Relaxed structures from a DFT study of the reaction Si-N + NH3 → Si-NH2 + H-N of one molecule with one Si-N bond in hydrogenated amorphous silicon carbonitride (SiCN:H) with 39% H (modelled as Si36N22C28H54)

They can include metastable forms, forms that only their symmetry keeps from distorting, and reference structures, such as a clean host or a free molecule. Many lattices were held, and may come from another functional. Learned potentials proposed many of the starting structures, and made any amorphous part.

A cell of the film with the gas or its products, at a minimum along the reaction's path (28 C, 57 H, 23 N and 36 Si atoms), relaxed in r2SCAN+rVV10:
144
Lattice="11.5693 0.2679 -0.4327 0.2692 11.4984 0.0281 -0.4302 0.0328 11.6362" pbc="T T T"
C 7.863 11.167 0.078
H 8.255 3.5 0.243
Si 8.804 1.085 0.28
C 5.358 7 0.301
N 4.949 3.087 0.359
H 0.391 3.558 0.531
H 0.461 5.461 0.541
C 0.175 2.514 0.743
H 11.4 8.557 0.681
H 3.55 9.838 0.668
Si 3.401 3.773 0.913
C 8.002 2.697 0.954
Si 3.656 6.886 1.046
H 4.776 10.918 1.038
H 11.009 2.807 1.113
H 6.117 7.026 1.09
C 0.715 8.939 1.09
C 5.043 0.352 1.201
Si 1.755 1.603 1.155
Si 0.336 10.77 1.159
C 10.158 0.394 1.518
Si 6.262 3.173 1.526
H 8.707 7.441 1.829
Si 6.967 11.107 1.784
N 1.774 11.514 1.808
H 10.7 1.288 1.855
H 8.57 2.95 1.868
H 6.416 4.609 1.906
C 3.343 5.291 1.93
C 2.893 2.498 2.237
H 4.042 9.008 2.28
H 11.548 6.944 2.362
H 4.258 5.143 2.53
C 3.445 8.106 2.462
Si 4.299 1.333 2.571
H 7.798 6.421 2.727
Si 1.634 8.524 2.674
N 8.304 7.308 2.757
N 6.276 9.859 2.815
N 7.779 0.457 2.926
N 5.705 2.304 2.945
H 6.862 9.038 3.022
Si 9.673 11.351 3.191
C 0.885 6.965 3.338
H 9.633 9.865 3.258
Si 2.095 5.553 3.395
H 9.093 7.169 3.389
Si 2.105 11.402 3.488
H 5.593 6.804 3.631
N 1.438 9.85 3.785
C 3.64 0.152 3.874
Si 2.072 2.727 3.873
N 1.12 4.177 3.871
Si 6.861 1.511 3.96
Si 4.274 7.388 4.01
N 1.026 1.331 4.105
Si 5.34 10.438 4.203
H 7.244 3.688 4.298
H 0.598 7.093 4.391
N 7.708 2.84 4.622
H 10.747 5.784 4.648
N 3.306 5.985 4.622
N 10.256 0.3 4.733
H 1.147 9.568 4.709
Si 11.362 1.649 4.868
N 10.483 3.152 4.88
H 5.423 4.491 4.933
C 5.899 0.446 5.129
C 4.736 8.865 5.138
Si -0.034 4.278 5.21
H 9.508 8.74 5.205
Si 4.151 1.127 5.432
C 3.213 2.841 5.408
Si 4.04 4.604 5.468
H 8.554 5.665 5.516
H 3.865 9.165 5.739
Si 8.942 3.2 5.755
H 5.507 8.521 5.846
H 8.326 9.832 5.93
H 6.503 0.286 6.03
C 9.323 9.395 6.062
H 1.521 10.206 6.198
Si 10.646 10.702 6.2
C 8.649 4.948 6.34
H 0.783 8.586 6.29
N 0.924 4.276 6.654
C 0.783 9.592 6.734
N 0.724 1.514 6.769
Si 1.893 2.844 6.842
H 1.48 5.125 6.782
N 3.802 0.355 6.924
H 7.713 4.976 6.91
H 9.454 5.294 6.999
H 9.309 8.772 6.963
H 4.495 10.926 6.984
N 4.058 5.008 7.147
N 8.521 2.176 7.15
H 7.559 2.516 7.293
H 4.166 5.983 7.41
H 5.487 2.97 7.943
H 7.174 11.08 7.931
C 10.622 11.574 7.888
Si 0.321 0.91 8.324
H 2.878 8.716 8.282
Si 8.801 0.998 8.391
Si 4.307 3.798 8.355
Si 1.658 9.576 8.382
Si 3.286 0.85 8.473
C 2.804 2.685 8.455
H 11.249 5.08 8.739
H 0.744 6.143 8.683
N 7.745 11.407 8.706
C 2.042 11.335 8.868
H 9.264 8.693 9.145
H 10.862 6.765 9.181
H 5.567 1.186 9.297
Si 10.899 10.427 9.411
N 0.176 2.24 9.5
C 0.103 5.771 9.488
H 4.638 4.471 9.627
N 0.61 8.957 9.65
C 4.66 0.775 9.748
H 6.648 9.352 9.828
C 9.394 9.438 9.945
Si 1.774 2.764 10.026
H 5.158 11.215 9.975
C 8.985 1.744 10.15
H 8.505 2.731 10.057
Si 7.765 10.308 10.087
Si 10.786 1.906 10.414
H 3.567 9.532 10.614
Si 1.899 11.337 10.698
H 9.66 8.87 10.843
N 1.992 4.143 11.09
Si 1.042 5.601 11.074
C 0.036 11.361 11.062
H 6.336 0.252 11.215
C 2.303 1.449 11.231
Si 1.358 8.59 11.211
H 5.128 6.176 11.284
H 5.035 7.947 11.343
C 2.747 9.798 11.291
Si 4.14 1.469 11.41
N 1.994 7.001 11.417

A cell of the film with the gas or its products, at a minimum along the reaction's path (28 C, 57 H, 23 N and 36 Si atoms), relaxed in r2SCAN+rVV10:
144
Lattice="11.5693 0.2679 -0.4327 0.2692 11.4984 0.0281 -0.4302 0.0328 11.6362" pbc="T T T"
H 5.593 7.871 -0.122
C 7.903 11.509 -0.073
Si 8.934 1.211 0.309
C 5.359 6.887 0.295
N 5.058 2.881 0.431
H 8.24 9.026 0.436
H 8.37 3.616 0.501
H 0.502 5.316 0.508
H 0.545 3.501 0.645
H 11.366 8.515 0.7
H 3.508 9.736 0.671
C 0.303 2.457 0.815
Si 3.522 3.639 0.957
H 6.134 6.641 1.029
C 8.141 2.74 1.13
Si 3.671 6.804 1.073
C 0.698 8.875 1.106
H 4.78 10.652 1.087
Si 1.849 1.494 1.194
H 11.128 2.74 1.176
Si 0.365 10.72 1.179
N 7.702 9.232 1.265
C 5.371 11.554 1.26
C 10.219 0.374 1.552
Si 6.34 3.026 1.638
Si 7.161 10.853 1.57
N 1.829 11.406 1.839
H 10.801 1.22 1.945
H 7.652 8.421 1.865
C 3.418 5.19 1.95
H 8.662 2.941 2.084
H 6.338 4.451 2.076
C 3.013 2.35 2.278
H 11.573 6.819 2.33
H 3.976 8.972 2.329
C 3.451 8.025 2.512
Si 4.386 1.105 2.594
H 4.327 5.1 2.569
Si 1.616 8.432 2.683
H 5.91 8.789 2.856
N 5.799 2.043 2.988
N 8.073 11.623 2.983
Si 9.754 11.219 3.193
C 0.908 6.843 3.308
N 6.25 9.647 3.289
H 9.907 9.742 3.281
Si 2.13 5.437 3.374
Si 2.104 11.299 3.529
H 7.155 9.431 3.712
N 1.176 4.057 3.829
H 5.576 6.85 3.836
N 1.426 9.747 3.813
Si 2.132 2.611 3.88
Si 6.926 1.199 3.985
C 3.894 11.54 3.976
N 1.052 1.24 4.125
Si 4.186 7.323 4.136
H 0.612 6.956 4.36
Si 5.178 10.317 4.515
H 10.823 5.722 4.584
N 7.761 2.501 4.728
H 7.018 3.211 4.739
N 3.285 5.875 4.654
H 1.065 9.477 4.715
N 10.257 0.261 4.762
N 10.514 3.107 4.791
Si 11.377 1.601 4.874
H 5.423 4.393 4.865
H 8.434 5.509 4.987
C 5.879 0.289 5.24
Si 0.015 4.206 5.154
H 9.419 8.75 5.291
C 3.238 2.763 5.432
C 4.449 8.765 5.369
Si 4.15 1.068 5.476
Si 4.066 4.505 5.475
Si 8.996 3.182 5.699
C 8.529 4.976 5.939
H 3.504 9.011 5.868
H 8.269 9.899 6.001
H 5.138 8.395 6.146
C 9.25 9.428 6.135
H 6.433 0.214 6.177
H 1.463 10.126 6.216
Si 10.619 10.696 6.25
H 0.686 8.523 6.327
H 7.556 5.016 6.446
N 0.958 4.22 6.616
H 9.252 5.521 6.557
H 1.493 5.081 6.74
N 0.728 1.487 6.782
C 0.723 9.53 6.769
N 3.752 0.271 6.938
Si 1.918 2.791 6.861
H 9.212 8.821 7.046
H 4.38 10.815 6.992
N 4.157 4.9 7.149
N 8.949 2.564 7.347
H 4.237 5.87 7.434
H 7.366 11.267 7.784
H 5.539 2.804 7.852
H 9.015 3.393 7.941
C 10.628 11.595 7.921
Si 0.35 0.882 8.341
Si 4.407 3.653 8.329
H 2.803 8.61 8.317
Si 8.907 1.195 8.425
Si 1.607 9.502 8.409
Si 3.287 0.758 8.497
C 2.858 2.608 8.464
N 7.786 11.676 8.613
H 0.934 6.046 8.695
C 2.034 11.258 8.878
H -0.16 4.714 9.101
H 11.015 6.663 9.13
H 5.548 1.106 9.281
H 9.158 8.751 9.262
Si 10.874 10.437 9.436
N 0.285 2.203 9.539
C 0.252 5.661 9.46
H 4.794 4.29 9.607
C 4.668 0.656 9.748
N 0.543 8.907 9.681
H 6.624 9.636 9.714
H 5.204 11.099 9.933
C 9.308 9.575 9.975
Si 7.739 10.591 9.993
Si 1.887 2.682 10.062
C 9.113 1.904 10.193
H 8.715 2.931 10.15
Si 10.903 1.91 10.462
H 3.551 9.415 10.628
Si 1.914 11.257 10.707
H 9.519 9.097 10.94
H 6.493 0.78 11.137
N 2.121 4.051 11.131
Si 1.123 5.483 11.085
H 4.987 6.176 11.127
C 0.061 11.335 11.092
Si 1.321 8.509 11.225
C 2.373 1.336 11.262
C 2.723 9.696 11.288
Si 4.21 1.261 11.459
N 1.99 6.927 11.464

A cell of the film after the reaction (28 C, 57 H, 23 N and 36 Si atoms), relaxed in r2SCAN+rVV10:
144
Lattice="11.5693 0.2679 -0.4327 0.2692 11.4984 0.0281 -0.4302 0.0328 11.6362" pbc="T T T"
H 5.594 7.869 -0.123
C 7.905 11.5 -0.07
Si 8.933 1.207 0.307
C 5.358 6.886 0.294
N 5.057 2.884 0.427
H 8.24 9.018 0.44
H 8.367 3.611 0.488
H 0.505 5.317 0.513
H 0.542 3.503 0.64
H 11.369 8.517 0.704
H 3.507 9.738 0.672
C 0.301 2.458 0.811
Si 3.522 3.641 0.956
H 6.134 6.636 1.026
C 8.14 2.739 1.123
Si 3.671 6.806 1.073
C 0.7 8.877 1.107
H 4.779 10.655 1.084
Si 1.849 1.497 1.193
H 11.126 2.741 1.173
Si 0.367 10.721 1.179
N 7.698 9.224 1.267
C 5.372 11.555 1.259
C 10.22 0.375 1.551
Si 6.34 3.028 1.633
Si 7.16 10.848 1.574
N 1.83 11.409 1.839
H 10.801 1.222 1.943
H 7.649 8.414 1.867
C 3.418 5.192 1.952
H 8.662 2.946 2.074
H 6.341 4.452 2.071
C 3.013 2.353 2.277
H 11.575 6.821 2.334
H 3.976 8.975 2.328
C 3.452 8.027 2.513
Si 4.386 1.107 2.592
H 4.328 5.101 2.57
Si 1.618 8.434 2.684
H 5.902 8.801 2.847
N 5.799 2.046 2.982
N 8.075 11.622 2.983
Si 9.756 11.221 3.192
C 0.909 6.846 3.311
N 6.25 9.653 3.284
H 9.91 9.743 3.281
Si 2.131 5.44 3.378
Si 2.107 11.302 3.529
H 7.151 9.425 3.711
N 1.178 4.06 3.834
H 5.58 6.854 3.836
N 1.43 9.749 3.814
Si 2.134 2.614 3.881
Si 6.928 1.204 3.979
C 3.897 11.544 3.976
N 1.054 1.242 4.125
Si 4.189 7.327 4.136
H 0.614 6.96 4.363
Si 5.182 10.324 4.515
H 10.822 5.722 4.59
N 7.771 2.513 4.698
H 7.036 3.231 4.691
N 3.288 5.879 4.656
H 1.064 9.481 4.715
N 10.261 0.262 4.763
N 10.519 3.107 4.801
Si 11.382 1.602 4.876
H 5.426 4.394 4.865
H 8.436 5.509 5.001
C 5.885 0.297 5.239
Si 0.018 4.207 5.161
H 9.422 8.748 5.295
C 3.241 2.766 5.433
C 4.457 8.77 5.369
Si 4.154 1.073 5.476
Si 4.069 4.509 5.476
Si 8.995 3.177 5.696
C 8.528 4.969 5.949
H 3.514 9.018 5.873
H 8.272 9.91 5.983
H 5.148 8.399 6.144
C 9.249 9.433 6.132
H 6.439 0.226 6.177
H 1.467 10.118 6.213
Si 10.623 10.696 6.248
H 0.687 8.518 6.332
H 7.552 5.011 6.451
N 0.962 4.223 6.622
H 9.251 5.508 6.572
N 0.735 1.486 6.783
H 1.494 5.085 6.751
C 0.725 9.527 6.769
N 3.765 0.274 6.94
Si 1.922 2.792 6.863
H 9.197 8.833 7.047
H 4.419 10.829 7
N 4.165 4.903 7.15
N 8.917 2.546 7.341
H 4.218 5.874 7.438
H 5.542 2.805 7.849
H 7.387 11.235 7.784
H 8.799 3.379 7.922
C 10.631 11.596 7.918
Si 0.353 0.884 8.341
Si 4.411 3.655 8.33
H 2.806 8.61 8.317
Si 8.905 1.184 8.425
Si 1.611 9.504 8.409
Si 3.291 0.758 8.498
C 2.861 2.609 8.466
N 7.79 11.655 8.616
H 0.912 6.066 8.701
C 2.037 11.259 8.878
H -0.157 4.708 9.102
H 10.99 6.646 9.145
H 5.553 1.097 9.281
H 9.168 8.74 9.269
Si 10.877 10.436 9.436
N 0.287 2.203 9.538
C 0.241 5.661 9.466
H 4.801 4.289 9.607
C 4.671 0.653 9.749
N 0.546 8.908 9.679
H 6.629 9.619 9.726
H 5.202 11.095 9.937
C 9.316 9.566 9.98
Si 7.743 10.576 10
Si 1.888 2.683 10.062
H 8.713 2.925 10.148
C 9.111 1.898 10.19
Si 10.901 1.91 10.459
H 3.553 9.416 10.63
Si 1.915 11.258 10.707
H 9.534 9.092 10.945
H 6.493 0.767 11.137
N 2.121 4.053 11.13
Si 1.121 5.484 11.086
H 4.982 6.175 11.124
C 0.062 11.335 11.091
Si 1.323 8.51 11.225
C 2.374 1.337 11.262
C 2.724 9.697 11.289
Si 4.21 1.262 11.458
N 1.99 6.928 11.464

A cell of the film with the gas or its products, at a minimum along the reaction's path (28 C, 57 H, 23 N and 36 Si atoms), relaxed in r2SCAN+rVV10:
144
Lattice="11.5693 0.2679 -0.4327 0.2692 11.4984 0.0281 -0.4302 0.0328 11.6362" pbc="T T T"
C 7.881 11.014 0.076
Si 8.825 0.932 0.282
H 8.306 3.353 0.277
C 5.428 6.894 0.313
N 4.993 2.939 0.37
H 0.403 3.425 0.536
H 11.447 8.42 0.692
H 3.575 9.709 0.663
C 0.196 2.38 0.753
H 0.666 5.324 0.81
Si 3.458 3.639 0.931
C 8.04 2.539 0.972
H 4.786 10.774 1.041
H 11.044 2.672 1.135
Si 3.726 6.775 1.055
H 6.194 6.802 1.091
C 0.76 8.803 1.091
C 5.062 0.203 1.203
Si 1.787 1.479 1.16
Si 0.37 10.632 1.165
C 10.184 0.247 1.514
Si 6.304 3.02 1.544
H 10.718 1.146 1.85
Si 6.985 10.957 1.78
N 1.799 11.392 1.815
H 8.609 2.769 1.892
H 6.459 4.452 1.926
C 3.415 5.171 1.93
C 2.932 2.367 2.243
H 4.095 8.888 2.29
H 11.585 6.836 2.43
H 4.332 5.028 2.529
C 3.495 7.988 2.472
Si 4.335 1.194 2.578
Si 1.681 8.401 2.68
N 6.265 9.714 2.815
N 7.797 0.265 2.923
N 5.754 2.136 2.955
H 6.862 8.933 3.095
Si 9.705 11.209 3.194
H 9.698 9.72 3.271
Si 2.156 5.434 3.386
C 0.949 6.849 3.359
Si 2.114 11.289 3.5
H 5.655 6.707 3.641
N 1.173 4.064 3.846
N 1.466 9.728 3.788
Si 2.102 2.602 3.875
C 3.922 11.525 3.909
Si 6.918 1.342 3.978
Si 4.32 7.263 4.021
N 1.04 1.221 4.117
H 7.561 3.427 4.075
Si 5.337 10.31 4.214
H 0.712 6.98 4.425
N 7.826 2.609 4.622
H 10.8 5.701 4.636
N 3.364 5.854 4.621
H 1.096 9.459 4.686
N 10.493 3.092 4.843
H 7.884 5.272 4.85
N 10.552 11.686 4.751
Si 11.342 1.581 4.859
H 5.459 4.304 4.892
C 5.918 0.293 5.139
Si -0.001 4.178 5.161
C 4.75 8.739 5.156
H 9.545 8.589 5.254
Si 4.173 1 5.433
C 3.238 2.713 5.412
Si 4.098 4.461 5.454
H 3.862 9.027 5.738
C 8.216 4.962 5.847
Si 8.948 3.194 5.874
H 5.514 8.411 5.878
H 8.344 9.74 5.863
C 9.327 9.297 6.06
H 6.77 11.569 6.068
H 8.864 5.758 6.23
H 1.528 10.082 6.187
Si 10.655 10.603 6.195
H 0.777 8.473 6.289
H 7.312 4.948 6.474
N 0.981 4.205 6.62
H 1.589 5.028 6.669
C 0.789 9.479 6.734
N 0.703 1.44 6.783
H 7.389 1.79 6.81
Si 1.913 2.738 6.837
N 3.8 0.232 6.921
H 9.258 8.732 6.996
H 4.42 10.772 6.967
N 8.355 1.969 7.09
N 4.121 4.873 7.132
H 10.587 4.696 7.212
H 4.215 5.85 7.391
N 9.986 3.909 7.459
C 10.625 11.466 7.895
H 5.511 2.831 7.973
H 10.611 3.304 8.025
H 7.076 10.997 7.989
H 9.256 4.251 8.085
Si 0.344 0.773 8.321
H 2.899 8.598 8.264
Si 8.758 0.872 8.378
Si 4.34 3.673 8.356
Si 1.676 9.451 8.373
Si 3.303 0.735 8.472
C 2.819 2.573 8.458
N 7.754 11.226 8.708
H 0.437 5.464 8.838
C 2.063 11.211 8.864
H 9.304 8.544 9.165
H 5.586 1.074 9.3
H 11.022 6.863 9.349
Si 10.917 10.301 9.409
N 0.206 2.103 9.524
H 10.739 5.113 9.491
H 4.646 4.361 9.627
N 0.636 8.83 9.647
C 4.682 0.65 9.744
C -0.065 5.615 9.8
H 6.675 9.175 9.847
Si 1.811 2.643 10.043
C 9.426 9.301 9.955
H 5.183 11.087 9.955
C 9 1.616 10.141
H 8.503 2.597 10.086
Si 7.784 10.143 10.091
Si 10.803 1.758 10.435
H 3.601 9.411 10.609
Si 1.924 11.21 10.695
H 9.697 8.75 10.861
N 2.031 4.011 11.12
C 0.063 11.225 11.066
C 2.331 1.318 11.234
Si 1.096 5.471 11.226
H 5.154 6.128 11.215
Si 1.397 8.461 11.207
H 6.626 11.597 11.236
C 2.778 9.674 11.283
Si 4.17 1.328 11.416
N 2.062 6.882 11.422
H 5.144 7.888 11.446

A cell of the film with the gas or its products, at a minimum along the reaction's path (28 C, 57 H, 23 N and 36 Si atoms), relaxed in r2SCAN+rVV10:
144
Lattice="11.5693 0.2679 -0.4327 0.2692 11.4984 0.0281 -0.4302 0.0328 11.6362" pbc="T T T"
C 7.9 10.99 0.035
Si 8.84 0.913 0.232
H 8.28 3.311 0.179
C 5.402 6.802 0.241
N 4.985 2.913 0.315
H 0.425 3.384 0.487
H 0.486 5.299 0.482
H 11.449 8.382 0.645
H 3.592 9.667 0.626
C 0.211 2.34 0.702
C 8.038 2.516 0.904
Si 3.44 3.6 0.871
Si 3.703 6.71 1.002
H 6.176 6.74 1.014
H 4.811 10.747 1
Si 1.792 1.433 1.114
H 11.044 2.632 1.071
C 0.762 8.765 1.05
Si 0.377 10.596 1.118
C 5.079 0.181 1.161
Si 6.308 3.003 1.474
C 10.464 11.713 1.503
Si 7.006 10.949 1.737
H 10.734 1.111 1.812
H 8.611 2.776 1.813
N 1.813 11.343 1.768
H 6.46 4.435 1.856
C 3.388 5.118 1.888
C 2.93 2.328 2.196
H 4.095 8.835 2.231
H 11.592 6.784 2.342
C 3.498 7.934 2.416
Si 4.34 1.169 2.529
H 4.305 4.966 2.486
Si 1.685 8.353 2.633
N 6.302 9.698 2.773
N 7.815 0.28 2.89
N 5.747 2.135 2.9
H 6.9 8.916 3.044
Si 9.71 11.178 3.149
H 9.66 9.69 3.221
C 0.939 6.798 3.304
Si 2.143 5.383 3.356
Si 2.144 11.235 3.447
H 5.659 6.655 3.592
N 1.492 9.678 3.746
Si 2.112 2.559 3.834
N 1.165 4.01 3.832
Si 6.899 1.344 3.92
C 3.947 11.49 3.863
Si 4.325 7.22 3.967
N 1.065 1.163 4.065
H 7.364 3.518 4.18
Si 5.368 10.283 4.171
H 0.663 6.929 4.36
N 7.75 2.666 4.586
H 10.787 5.616 4.606
N 3.363 5.815 4.577
H 1.214 9.391 4.672
N 10.565 11.624 4.718
Si 11.4 1.479 4.827
N 10.523 2.982 4.84
H 5.474 4.313 4.911
C 5.937 0.282 5.093
C 4.772 8.702 5.098
Si 0.004 4.111 5.168
H 9.583 8.532 5.189
Si 4.189 0.965 5.394
C 3.252 2.674 5.37
Si 4.089 4.434 5.432
H 8.582 5.487 5.469
Si 8.983 3.026 5.719
H 3.894 8.998 5.691
H 5.538 8.363 5.815
H 8.377 9.647 5.852
C 9.371 9.213 6.019
H 6.809 11.622 6.023
H 0.832 8.423 6.239
H 1.561 10.049 6.161
Si 10.688 10.529 6.158
C 8.69 4.778 6.297
N 0.963 4.107 6.613
N 0.762 1.343 6.729
H 1.523 4.953 6.736
C 0.827 9.425 6.692
Si 1.931 2.674 6.803
N 3.84 0.188 6.883
H 7.758 4.802 6.877
H 9.504 5.137 6.939
H 9.333 8.618 6.938
H 4.54 10.763 6.945
N 8.562 2.009 7.116
N 4.089 4.843 7.111
H 7.614 2.378 7.285
H 4.19 5.818 7.373
C 10.66 11.4 7.846
H 5.527 2.814 7.913
H 7.221 10.895 7.888
H 2.921 8.546 8.239
Si 0.359 0.738 8.284
Si 4.342 3.635 8.322
Si 1.701 9.405 8.34
Si 3.325 0.681 8.433
Si 8.839 0.826 8.355
C 2.841 2.516 8.417
H 0.811 5.936 8.626
H 11.275 4.916 8.701
N 7.786 11.226 8.665
C 2.082 11.165 8.827
H 10.94 6.626 9.108
H 9.311 8.507 9.117
H 8.539 5.348 9.234
H 5.606 1.017 9.258
C 0.155 5.601 9.435
Si 10.94 10.252 9.37
N 0.213 2.066 9.462
H 4.662 4.314 9.594
N 0.653 8.783 9.608
C 4.7 0.604 9.706
H 6.694 9.167 9.786
C 9.439 9.261 9.911
H 5.198 11.043 9.931
Si 1.81 2.591 9.986
H 8.558 2.566 10.028
Si 7.808 10.128 10.047
C 9.022 1.569 10.108
N 8.334 5.191 10.22
Si 10.82 1.729 10.374
H 7.61 5.859 10.483
H 3.612 9.361 10.573
H 9.177 5.451 10.734
Si 1.939 11.164 10.657
H 9.704 8.7 10.813
Si 1.085 5.431 11.027
C 0.078 11.186 11.021
N 2.027 3.97 11.051
C 2.341 1.276 11.191
H 5.113 6.001 11.178
Si 1.402 8.418 11.169
C 2.791 9.626 11.249
H 6.643 11.572 11.196
H 5.11 7.772 11.329
Si 4.178 1.297 11.368
N 2.038 6.827 11.375

A cell of the film with the gas or its products, at a minimum along the reaction's path (28 C, 57 H, 23 N and 36 Si atoms), relaxed in r2SCAN+rVV10:
144
Lattice="11.5693 0.2679 -0.4327 0.2692 11.4984 0.0281 -0.4302 0.0328 11.6362" pbc="T T T"
C 5.489 6.909 0.187
C 7.981 10.989 0.205
H 8.392 3.359 0.309
Si 8.89 0.942 0.357
N 5.068 2.959 0.358
H 0.455 3.432 0.555
H 0.625 5.383 0.647
H 3.688 9.757 0.57
H 11.559 8.427 0.709
C 0.25 2.386 0.773
Si 3.521 3.661 0.891
C 8.108 2.566 1.019
Si 3.808 6.791 0.966
H 6.271 6.859 0.953
Si 1.853 1.487 1.15
C 0.854 8.829 1.083
H 4.89 10.81 1.098
C 5.156 0.256 1.206
H 11.124 2.68 1.178
Si 0.435 10.649 1.177
Si 6.37 3.072 1.547
C 10.257 0.259 1.567
N 1.884 11.393 1.8
H 10.792 1.157 1.908
H 8.672 2.809 1.938
H 6.516 4.513 1.888
C 3.521 5.202 1.858
Si 7.071 11.048 1.86
C 3.021 2.38 2.21
H 4.21 8.911 2.216
C 3.622 8.003 2.397
H 4.443 5.072 2.453
Si 4.433 1.248 2.576
Si 1.81 8.416 2.64
H 0.131 6.605 2.78
N 6.396 9.789 2.881
N 7.865 0.425 3.012
N 5.825 2.231 3.001
H 7.009 9.016 3.141
Si 9.735 11.252 3.229
Si 2.276 5.464 3.295
C 1.06 6.865 3.294
H 9.625 9.765 3.283
Si 2.263 11.274 3.47
H 5.778 6.743 3.623
N 1.312 4.092 3.709
Si 2.201 2.613 3.833
N 1.639 9.712 3.787
C 4.045 11.558 3.887
Si 4.431 7.295 3.964
N 1.218 1.171 4.125
Si 6.953 1.459 4.089
N 10.694 3.008 4.233
H 10.744 5.637 4.346
Si 5.436 10.359 4.252
H 7.529 3.615 4.425
H 0.818 6.976 4.361
H 9.702 3.065 4.484
N 3.454 5.898 4.547
H 1.509 9.382 4.732
N 10.581 11.708 4.755
N 7.757 2.76 4.942
Si 0.036 4.179 4.9
H 5.489 4.366 5.024
C 4.825 8.764 5.136
C 5.966 0.35 5.201
Si -0.135 1.272 5.173
H 9.51 8.636 5.267
Si 4.202 1.043 5.434
C 3.266 2.754 5.404
Si 4.082 4.519 5.461
H 3.925 9.024 5.713
H 8.305 9.807 5.84
H 5.575 8.417 5.866
C 9.279 9.354 6.06
H 6.809 11.615 6.13
H 0.728 8.555 6.246
H 1.43 10.199 6.165
Si 10.617 10.645 6.22
N 0.895 4.201 6.436
H 7.782 5.595 6.441
H 1.444 5.06 6.53
Si 8.132 3.188 6.617
N 0.606 1.518 6.749
C 0.751 9.543 6.728
Si 1.858 2.79 6.781
H 10.578 3.081 6.811
N 3.743 0.266 6.889
H 4.296 10.784 6.933
N 9.73 3.6 6.982
H 6.269 4.906 7.013
H 9.178 8.808 7.004
C 7.346 4.817 7.084
N 3.939 4.96 7.127
H 9.961 4.534 7.29
H 6.814 1.443 7.364
H 4.03 5.94 7.38
N 7.763 1.773 7.518
H 5.39 2.945 7.915
C 10.551 11.507 7.925
H 7.642 5.044 8.117
H 2.922 8.691 8.196
Si 0.273 0.852 8.319
Si 4.221 3.758 8.339
Si 1.679 9.512 8.338
Si 3.267 0.796 8.44
C 2.747 2.621 8.421
H 6.89 10.993 8.42
Si 8.635 0.734 8.578
H 0.665 5.515 8.672
C 2.023 11.278 8.826
N 7.785 10.931 8.89
H 11.083 6.784 9.136
H 5.578 1.192 9.249
H 10.955 4.999 9.171
H 9.379 8.507 9.232
Si 10.947 10.311 9.433
N 0.19 2.14 9.545
H 4.549 4.429 9.612
C 0.08 5.581 9.596
N 0.677 8.863 9.624
C 4.698 0.714 9.69
H 5.236 11.155 9.872
Si 1.793 2.662 10.036
H 8.503 2.551 10.134
C 9.545 9.221 10.055
C 9.006 1.579 10.237
H 6.799 8.936 10.233
Si 7.877 9.958 10.324
Si 10.816 1.778 10.453
H 3.635 9.455 10.499
Si 1.947 11.245 10.665
H 9.936 8.633 10.887
N 2.068 4.027 11.102
Si 1.132 5.495 11.116
H 5.22 6.123 11.113
C 0.097 11.244 11.078
C 2.381 1.34 11.213
Si 1.462 8.491 11.173
C 2.841 9.711 11.21
H 5.178 7.886 11.286
H 6.724 11.506 11.295
Si 4.228 1.353 11.399
N 2.108 6.901 11.365
